Relaxed structures from a DFT study of the CsCl-type IrAl(110) / 7 atomic planes of Ta-terminated rock-salt TaN(111) / CsCl-type IrAl(110) junction

They can include metastable forms and reference structures, such as a clean host or a free molecule. Learned potentials proposed many of the starting structures, and made any amorphous part.

The stack (78 Al, 78 Ir, 36 N and 48 Ta atoms), relaxed in r2SCAN under constraints:
240
Lattice="6.064 0 0 0 16.6742 0 0 0 43" pbc="T T F"
Al 0.853 0.553 6.5
Al 3.885 0.553 6.5
Ir 2.369 2.638 6.5
Ir 5.401 2.638 6.5
Al 0.853 4.722 6.5
Al 3.885 4.722 6.5
Ir 2.369 6.806 6.5
Ir 5.401 6.806 6.5
Al 0.853 8.891 6.5
Al 3.885 8.891 6.5
Ir 2.369 10.975 6.5
Ir 5.401 10.975 6.5
Al 0.853 13.059 6.5
Al 3.885 13.059 6.5
Ir 2.369 15.143 6.5
Ir 5.401 15.143 6.5
Ir 2.369 0.553 8.615
Ir 5.401 0.553 8.615
Al 0.853 2.638 8.615
Al 3.885 2.638 8.615
Ir 2.369 4.722 8.615
Ir 5.401 4.722 8.615
Al 0.853 6.806 8.615
Al 3.885 6.806 8.615
Ir 2.369 8.891 8.615
Ir 5.401 8.891 8.615
Al 0.853 10.975 8.615
Al 3.885 10.975 8.615
Ir 2.369 13.059 8.615
Ir 5.401 13.059 8.615
Al 0.853 15.143 8.615
Al 3.885 15.143 8.615
Al 0.852 0.549 10.709
Al 3.884 0.55 10.714
Ir 2.362 2.646 10.703
Ir 5.407 2.646 10.704
Al 0.853 4.733 10.72
Al 3.885 4.733 10.72
Al 0.853 8.883 10.733
Al 3.885 8.884 10.732
Ir 2.368 10.966 10.745
Ir 5.4 10.966 10.745
Al 0.852 13.059 10.716
Al 3.884 13.056 10.715
Ir 2.368 15.126 10.711
Ir 5.4 15.127 10.711
Ir 2.368 6.817 10.755
Ir 5.402 6.817 10.755
Ir 2.377 0.56 12.789
Ir 5.389 0.561 12.789
Al 0.852 2.575 12.85
Al 3.884 2.622 12.777
Ir 5.407 4.682 12.85
Ir 2.367 13.08 12.834
Ir 5.401 13.08 12.834
Ir 2.364 4.682 12.851
Al 0.853 6.763 12.942
Al 3.885 6.768 12.933
Ir 2.369 8.883 12.88
Ir 5.401 8.882 12.881
Al 0.852 10.986 12.868
Al 3.884 10.988 12.869
Al 0.851 15.197 12.857
Al 3.884 15.18 12.853
Al 3.881 0.833 14.894
Al 0.852 4.212 14.906
Al 3.885 4.508 14.869
Al 0.853 8.918 15.016
Al 3.885 8.901 15.015
Ir 2.371 11.04 15.004
Ir 5.398 11.04 15.004
Al 0.853 13.193 14.981
Al 3.886 13.225 14.983
Ir 2.352 15.323 14.96
Ir 5.417 15.325 14.962
Ir 2.363 6.749 15.096
Ir 5.407 6.748 15.095
Ir 0.858 1.287 15.152
Ta 2.357 2.485 16.894
Ta 5.411 2.485 16.895
Ta 0.852 16.085 17.139
Ta 3.884 15.965 17.215
Ta 0.854 5.558 17.275
Ta 3.887 5.598 17.327
Ta 2.365 8.301 17.334
Ta 5.402 8.297 17.334
Ta 0.851 11.037 17.29
Ta 3.885 11.04 17.288
Ta 2.364 13.469 17.312
Ta 5.406 13.47 17.312
N 2.372 4.359 18.14
N 5.399 4.354 18.135
N 0.855 2.076 18.392
N 3.882 2.052 18.387
N 2.352 15.32 18.523
N 5.42 15.321 18.525
N 0.854 7.546 18.616
N 3.884 7.536 18.611
N 2.368 10.073 18.551
N 5.398 10.072 18.552
N 0.855 12.766 18.78
N 3.886 12.761 18.78
Ta 5.404 0.772 19.248
Ta 2.365 0.77 19.253
Ta 3.885 3.749 19.594
Ta 0.853 3.771 19.604
Ta 2.365 6.331 19.634
Ta 5.406 6.33 19.634
Ta 0.851 9.35 19.981
Ta 3.88 9.35 19.986
Ta 2.373 11.753 19.965
Ta 5.408 11.754 19.966
Ta 0.859 14.757 19.967
Ta 3.884 14.755 19.982
N 2.366 2.593 20.626
N 5.401 2.589 20.62
N 0.85 0.206 20.814
N 3.887 0.206 20.809
N 2.369 8.102 20.925
N 5.399 8.102 20.921
N 0.857 5.807 21.117
N 3.887 5.808 21.113
N 2.369 13.703 21.229
N 5.406 13.703 21.224
N 0.855 11.32 21.418
N 3.89 11.316 21.412
Ta 0.848 2.155 22.072
Ta 3.883 2.156 22.073
Ta 2.375 4.56 22.052
Ta 5.405 4.559 22.056
Ta 2.372 15.829 22.055
Ta 5.397 15.826 22.072
Ta 0.85 7.579 22.404
Ta 3.891 7.578 22.404
Ta 5.403 10.138 22.434
Ta 2.371 10.16 22.444
Ta 0.852 13.137 22.789
Ta 3.891 13.14 22.785
N 2.369 1.148 23.258
N 5.401 1.144 23.258
N 2.372 6.373 23.427
N 5.402 6.363 23.422
N 0.857 3.837 23.486
N 3.888 3.836 23.487
N 0.836 15.263 23.513
N 3.904 15.264 23.515
N 5.401 11.833 23.646
N 2.374 11.857 23.651
N 0.857 9.555 23.903
N 3.884 9.551 23.898
Ta 0.85 0.44 24.726
Ta 3.892 0.44 24.726
Ta 2.371 2.87 24.75
Ta 5.404 2.873 24.748
Ta 0.854 5.612 24.704
Ta 3.891 5.609 24.704
Ta 2.369 8.311 24.711
Ta 5.402 8.351 24.763
Ta 2.371 14.618 24.823
Ta 5.404 14.499 24.899
Ta 0.845 11.424 25.143
Ta 3.899 11.424 25.144
Ir 0.849 7.161 26.943
Ir 3.893 7.16 26.942
Ir 5.399 12.622 26.887
Ir 0.858 2.869 27.034
Ir 3.885 2.869 27.034
Al 2.371 5.007 27.023
Al 5.403 4.991 27.022
Al 2.37 0.684 27.055
Al 5.403 0.716 27.057
Al 5.404 9.697 27.132
Al 2.375 13.076 27.144
Ir 0.839 15.258 27.077
Ir 3.904 15.26 27.078
Al 2.371 9.401 27.169
Al 2.371 7.141 29.105
Al 5.402 7.146 29.096
Ir 0.855 0.829 29.205
Ir 3.889 0.829 29.204
Al 2.372 2.921 29.17
Al 5.403 2.923 29.17
Ir 0.855 5.027 29.157
Ir 3.887 5.026 29.158
Ir 0.848 9.227 29.188
Ir 3.892 9.227 29.188
Al 5.403 11.334 29.188
Ir 0.867 13.348 29.249
Ir 3.879 13.349 29.249
Al 2.371 15.403 29.185
Al 5.404 15.386 29.182
Al 2.372 11.287 29.261
Al 2.371 0.853 31.323
Al 5.404 0.85 31.322
Ir 0.855 2.943 31.293
Ir 3.887 2.943 31.294
Al 2.371 5.025 31.306
Al 5.403 5.026 31.305
Ir 0.854 7.092 31.283
Ir 3.887 7.092 31.283
Al 2.371 9.176 31.318
Al 5.403 9.176 31.318
Ir 0.849 11.263 31.334
Ir 3.894 11.263 31.335
Al 2.372 13.359 31.324
Al 5.404 13.36 31.329
Ir 0.856 15.457 31.327
Ir 3.887 15.457 31.327
Ir 0.855 0.85 33.423
Ir 3.887 0.85 33.423
Al 2.371 2.934 33.423
Al 5.403 2.934 33.423
Ir 0.855 5.018 33.423
Ir 3.887 5.018 33.423
Al 2.371 7.103 33.423
Al 5.403 7.103 33.423
Ir 0.855 9.187 33.423
Ir 3.887 9.187 33.423
Al 2.371 11.271 33.423
Al 5.403 11.271 33.423
Ir 0.855 13.355 33.423
Ir 3.887 13.355 33.423
Al 2.371 15.44 33.423
Al 5.403 15.44 33.423
Al 2.371 0.85 35.538
Al 5.403 0.85 35.538
Ir 0.855 2.934 35.538
Ir 3.887 2.934 35.538
Al 2.371 5.018 35.538
Al 5.403 5.018 35.538
Ir 0.855 7.103 35.538
Ir 3.887 7.103 35.538
Al 2.371 9.187 35.538
Al 5.403 9.187 35.538
Ir 0.855 11.271 35.538
Ir 3.887 11.271 35.538
Al 2.371 13.355 35.538
Al 5.403 13.355 35.538
Ir 0.855 15.44 35.538
Ir 3.887 15.44 35.538

One of the parted halves (40 Al, 40 Ir, 36 N and 48 Ta atoms), relaxed in r2SCAN with the first 32 atoms held:
164
Lattice="6.064 0 0 0 16.6742 0 0 0 43" pbc="T T F"
Al 1.516 0 6.5
Al 4.548 0 6.5
Ir 0 2.084 6.5
Ir 3.032 2.084 6.5
Al 1.516 4.169 6.5
Al 4.548 4.169 6.5
Ir 0 6.253 6.5
Ir 3.032 6.253 6.5
Al 1.516 8.337 6.5
Al 4.548 8.337 6.5
Ir 0 10.421 6.5
Ir 3.032 10.421 6.5
Al 1.516 12.506 6.5
Al 4.548 12.506 6.5
Ir 0 14.59 6.5
Ir 3.032 14.59 6.5
Ir 0 0 8.615
Ir 3.032 0 8.615
Al 1.516 2.084 8.615
Al 4.548 2.084 8.615
Ir 0 4.169 8.615
Ir 3.032 4.169 8.615
Al 1.516 6.253 8.615
Al 4.548 6.253 8.615
Ir 0 8.337 8.615
Ir 3.032 8.337 8.615
Al 1.516 10.421 8.615
Al 4.548 10.421 8.615
Ir 0 12.506 8.615
Ir 3.032 12.506 8.615
Al 1.516 14.59 8.615
Al 4.548 14.59 8.615
Al 1.516 0.005 10.63
Al 4.548 0.005 10.63
Ir 0 2.123 10.718
Ir 3.032 2.123 10.718
Al 1.516 4.187 10.737
Al 4.548 4.187 10.737
Al 1.516 8.337 10.744
Al 4.548 8.337 10.744
Al 1.516 12.486 10.728
Al 4.548 12.486 10.728
Ir 0 14.557 10.706
Ir 3.032 14.557 10.706
Ir 0 6.253 10.771
Ir 3.032 6.253 10.771
Ir 0 10.42 10.759
Ir 3.032 10.42 10.759
Ir 0 0.004 12.659
Ir 3.032 0.004 12.659
Al 1.516 14.565 12.819
Al 4.548 14.565 12.819
Al 1.516 2.108 12.858
Al 4.548 2.108 12.858
Ir 0 4.173 12.91
Ir 3.032 4.173 12.91
Al 1.516 6.267 12.935
Al 4.548 6.267 12.935
Ir 0 8.348 12.876
Ir 3.032 8.348 12.876
Al 1.516 10.418 12.919
Al 4.548 10.418 12.919
Ir -0.001 12.498 12.886
Ir 3.031 12.498 12.886
Al 1.516 16.665 14.597
Al 4.548 16.665 14.597
Ir 3.031 14.688 14.931
Ir 6.063 14.688 14.931
Ir 0 1.957 15.017
Ir 3.032 1.957 15.018
Al 1.516 4.099 15.066
Al 4.548 4.099 15.066
Ir 0 6.29 15.085
Ir 3.032 6.29 15.085
Al 1.515 8.351 15.111
Al 4.547 8.351 15.111
Ir -0.001 10.433 15.082
Ir 3.031 10.433 15.082
Al 1.516 12.572 15.069
Al 4.548 12.572 15.069
Ta 1.513 0.131 17.196
Ta 4.545 0.131 17.196
Ta 3.029 13.714 17.318
Ta 6.061 13.714 17.318
Ta 3.031 3.142 17.381
Ta 6.063 3.142 17.381
Ta 1.513 5.709 17.36
Ta 4.545 5.709 17.36
Ta 1.515 10.877 17.387
Ta 4.546 10.877 17.387
Ta 3.03 8.291 17.49
Ta 6.062 8.291 17.489
N 1.515 14.885 18.282
N 4.547 14.885 18.282
N 3.03 0.56 18.612
N 6.062 0.56 18.612
N 3.029 11.867 18.604
N 6.061 11.866 18.604
N 1.514 3.92 18.66
N 4.546 3.92 18.66
N 0 6.442 18.796
N 3.032 6.442 18.796
N 1.512 9.284 18.836
N 4.544 9.284 18.836
Ta 1.515 1.819 19.515
Ta 4.547 1.819 19.515
Ta 1.512 12.977 19.707
Ta 4.545 12.977 19.707
Ta 0.001 15.436 19.748
Ta 3.033 15.436 19.748
Ta 1.518 7.43 19.977
Ta 4.551 7.43 19.977
Ta 3.031 4.423 20.085
Ta 6.062 4.423 20.085
Ta 3.029 9.92 20.328
Ta 6.061 9.92 20.328
N 1.514 16.575 20.9
N 4.546 16.575 20.9
N 3.029 2.351 21.039
N 6.061 2.351 21.039
N 1.515 11.287 20.964
N 4.547 11.287 20.964
N 1.514 5.563 21.158
N 4.546 5.563 21.158
N 3.029 13.575 21.187
N 6.061 13.575 21.187
N 0 7.929 21.463
N 3.032 7.929 21.462
Ta 1.511 3.431 22.248
Ta 4.543 3.431 22.248
Ta 1.513 14.701 22.241
Ta 4.545 14.701 22.241
Ta 3.028 0.482 22.368
Ta 6.06 0.482 22.368
Ta 3.029 11.751 22.463
Ta 6.061 11.751 22.463
Ta 3.028 5.986 22.693
Ta 6.06 5.986 22.693
Ta 1.514 8.979 22.704
Ta 4.545 8.979 22.704
N 1.513 1.611 23.444
N 4.544 1.611 23.444
N 1.513 12.873 23.57
N 4.545 12.873 23.57
N 3.03 3.951 23.686
N 6.062 3.951 23.686
N 3.03 15.257 23.653
N 6.062 15.257 23.653
N 1.513 7.067 23.763
N 4.545 7.067 23.763
N 3.029 9.344 24.36
N 6.061 9.345 24.357
Ta 1.513 10.944 24.718
Ta 4.545 10.944 24.718
Ta 1.515 16.26 24.736
Ta 4.547 16.26 24.736
Ta 3.031 2.154 24.893
Ta 6.063 2.154 24.893
Ta 1.514 4.835 24.86
Ta 4.546 4.835 24.86
Ta 3.031 13.507 24.926
Ta 6.063 13.507 24.926
Ta 0 7.483 25.169
Ta 3.032 7.481 25.169

One of the parted halves (40 Al, 40 Ir, 36 N and 48 Ta atoms, net moment 1.5 μB), relaxed in r2SCAN with the first 32 atoms held:
164
Lattice="6.064 0 0 0 16.6742 0 0 0 43" pbc="T T F"
Al 1.516 0 6.5
Al 4.548 0 6.5
Ir 0 2.084 6.5
Ir 3.032 2.084 6.5
Al 1.516 4.169 6.5
Al 4.548 4.169 6.5
Ir 0 6.253 6.5
Ir 3.032 6.253 6.5
Al 1.516 8.337 6.5
Al 4.548 8.337 6.5
Ir 0 10.421 6.5
Ir 3.032 10.421 6.5
Al 1.516 12.506 6.5
Al 4.548 12.506 6.5
Ir 0 14.59 6.5
Ir 3.032 14.59 6.5
Ir 0 0 8.615
Ir 3.032 0 8.615
Al 1.516 2.084 8.615
Al 4.548 2.084 8.615
Ir 0 4.169 8.615
Ir 3.032 4.169 8.615
Al 1.516 6.253 8.615
Al 4.548 6.253 8.615
Ir 0 8.337 8.615
Ir 3.032 8.337 8.615
Al 1.516 10.421 8.615
Al 4.548 10.421 8.615
Ir 0 12.506 8.615
Ir 3.032 12.506 8.615
Al 1.516 14.59 8.615
Al 4.548 14.59 8.615
Al 1.516 0.004 10.63
Al 4.548 0.004 10.63
Ir 0 2.122 10.718
Ir 3.032 2.122 10.718
Al 1.516 4.187 10.737
Al 4.548 4.187 10.737
Al 1.516 8.336 10.744
Al 4.548 8.336 10.744
Al 1.516 12.485 10.728
Al 4.548 12.485 10.728
Ir 0 14.556 10.706
Ir 3.032 14.556 10.706
Ir 0 6.253 10.771
Ir 3.032 6.253 10.771
Ir 0 10.419 10.759
Ir 3.032 10.419 10.759
Ir 0 0.003 12.658
Ir 3.032 0.003 12.658
Al 1.516 14.564 12.818
Al 4.548 14.564 12.818
Al 1.516 2.107 12.857
Al 4.548 2.107 12.857
Ir 0 4.172 12.91
Ir 3.032 4.172 12.91
Al 1.517 6.266 12.935
Al 4.548 6.266 12.935
Ir 0 8.347 12.877
Ir 3.032 8.347 12.877
Al 1.516 10.416 12.919
Al 4.548 10.416 12.919
Ir 0 12.496 12.886
Ir 3.032 12.496 12.886
Al 1.516 16.663 14.596
Al 4.548 16.663 14.596
Ir 0 14.686 14.93
Ir 3.032 14.686 14.93
Ir 0 1.954 15.016
Ir 3.032 1.955 15.016
Al 1.516 4.096 15.066
Al 4.548 4.095 15.066
Ir 0.001 6.287 15.086
Ir 3.033 6.287 15.086
Al 1.516 8.348 15.112
Al 4.548 8.348 15.112
Ir 0 10.43 15.084
Ir 3.032 10.43 15.084
Al 1.516 12.569 15.069
Al 4.548 12.569 15.069
Ta 1.515 0.126 17.194
Ta 4.547 0.125 17.195
Ta 3.03 13.711 17.316
Ta 6.063 13.711 17.316
Ta 0 3.136 17.381
Ta 3.032 3.136 17.38
Ta 1.514 5.703 17.361
Ta 4.546 5.703 17.361
Ta 1.516 10.871 17.388
Ta 4.548 10.871 17.388
Ta 0 8.284 17.492
Ta 3.032 8.284 17.492
N 1.516 14.879 18.28
N 4.548 14.879 18.28
N 0 0.554 18.611
N 3.032 0.554 18.611
N -0.001 11.863 18.601
N 3.031 11.863 18.601
N 1.515 3.912 18.66
N 4.547 3.912 18.66
N 0.001 6.434 18.797
N 3.033 6.434 18.796
N 1.514 9.278 18.838
N 4.546 9.278 18.838
Ta 1.516 1.813 19.513
Ta 4.548 1.813 19.513
Ta 1.514 12.972 19.705
Ta 4.546 12.972 19.704
Ta 0.002 15.43 19.746
Ta 3.034 15.43 19.746
Ta 1.519 7.422 19.977
Ta 4.551 7.422 19.977
Ta -0.001 4.419 20.082
Ta 3.032 4.419 20.082
Ta 0 9.913 20.333
Ta 3.032 9.913 20.332
N 1.515 16.568 20.9
N 4.547 16.569 20.9
N 3.03 2.347 21.037
N 6.062 2.347 21.037
N 1.517 11.283 20.961
N 4.549 11.283 20.961
N 1.515 5.556 21.16
N 4.547 5.556 21.16
N 3.031 13.571 21.183
N 6.063 13.571 21.183
N 0.001 7.923 21.462
N 3.033 7.923 21.462
Ta 1.512 3.429 22.244
Ta 4.544 3.429 22.244
Ta 1.517 14.694 22.239
Ta 4.549 14.694 22.238
Ta 3.029 0.478 22.368
Ta 6.061 0.478 22.368
Ta 0 11.748 22.461
Ta 3.032 11.747 22.461
Ta 3.029 5.988 22.692
Ta 6.061 5.988 22.693
Ta 1.514 8.974 22.706
Ta 4.547 8.974 22.706
N 1.514 1.608 23.442
N 4.546 1.609 23.441
N 1.515 12.869 23.567
N 4.547 12.869 23.567
N 3.031 3.949 23.681
N 6.063 3.949 23.681
N 0.001 15.252 23.651
N 3.033 15.252 23.651
N 1.514 7.064 23.767
N 4.546 7.064 23.767
N 3.031 9.346 24.356
N 6.063 9.345 24.353
Ta 1.515 10.941 24.707
Ta 4.547 10.94 24.708
Ta 1.516 16.256 24.733
Ta 4.548 16.255 24.733
Ta -0.001 2.149 24.889
Ta 3.032 2.149 24.889
Ta 1.515 4.828 24.857
Ta 4.547 4.828 24.856
Ta 0 13.507 24.926
Ta 3.032 13.507 24.926
Ta 0.001 7.456 25.181
Ta 3.033 7.457 25.18

One of the parted halves (40 Al and 40 Ir atoms), relaxed in r2SCAN with the first 32 atoms held:
80
Lattice="6.064 0 0 0 16.6742 0 0 0 43" pbc="T T F"
Al 3.028 1.648 33.698
Al 6.06 1.648 33.698
Ir 1.512 3.733 33.698
Ir 4.544 3.733 33.698
Al 3.028 5.817 33.698
Al 6.06 5.817 33.698
Ir 1.512 7.901 33.698
Ir 4.544 7.901 33.698
Al 3.028 9.985 33.698
Al 6.06 9.985 33.698
Ir 1.512 12.07 33.698
Ir 4.544 12.07 33.698
Al 3.028 14.154 33.698
Al 6.06 14.154 33.698
Ir 1.512 16.238 33.698
Ir 4.544 16.238 33.698
Ir 1.512 1.648 35.813
Ir 4.544 1.648 35.813
Al 3.028 3.733 35.813
Al 6.06 3.733 35.813
Ir 1.512 5.817 35.813
Ir 4.544 5.817 35.813
Al 3.028 7.901 35.813
Al 6.06 7.901 35.813
Ir 1.512 9.985 35.813
Ir 4.544 9.985 35.813
Al 3.028 12.07 35.813
Al 6.06 12.07 35.813
Ir 1.512 14.154 35.813
Ir 4.544 14.154 35.813
Al 3.028 16.238 35.813
Al 6.06 16.238 35.813
Al 3.027 3.732 27.213
Al 6.059 3.727 27.212
Al 3.028 7.896 27.213
Al 6.059 7.9 27.213
Al 3.028 12.068 27.213
Al 6.059 12.065 27.213
Al 3.027 16.233 27.213
Al 6.059 16.237 27.213
Ir 1.514 1.645 27.447
Ir 4.541 1.645 27.448
Ir 1.509 5.814 27.449
Ir 4.546 5.814 27.449
Ir 1.514 9.982 27.449
Ir 4.541 9.983 27.449
Ir 1.509 14.151 27.449
Ir 4.545 14.151 27.45
Al 3.027 1.646 29.432
Al 6.06 1.646 29.43
Al 3.027 5.814 29.431
Al 6.06 5.814 29.433
Al 3.027 9.983 29.433
Al 6.06 9.983 29.431
Al 3.027 14.152 29.431
Al 6.06 14.152 29.433
Ir 1.511 3.73 29.525
Ir 4.543 3.73 29.525
Ir 1.512 7.899 29.525
Ir 4.543 7.899 29.526
Ir 1.511 12.067 29.525
Ir 4.543 12.067 29.525
Ir 1.512 16.236 29.525
Ir 4.544 16.236 29.525
Ir 1.512 1.647 31.596
Ir 4.544 1.647 31.596
Al 3.028 3.731 31.585
Al 6.06 3.731 31.585
Ir 1.512 5.816 31.596
Ir 4.544 5.815 31.596
Al 3.028 7.9 31.585
Al 6.06 7.9 31.585
Ir 1.512 9.984 31.596
Ir 4.544 9.984 31.596
Al 3.028 12.069 31.585
Al 6.06 12.068 31.585
Ir 1.512 14.153 31.596
Ir 4.544 14.153 31.596
Al 3.028 16.237 31.585
Al 6.06 16.237 31.585
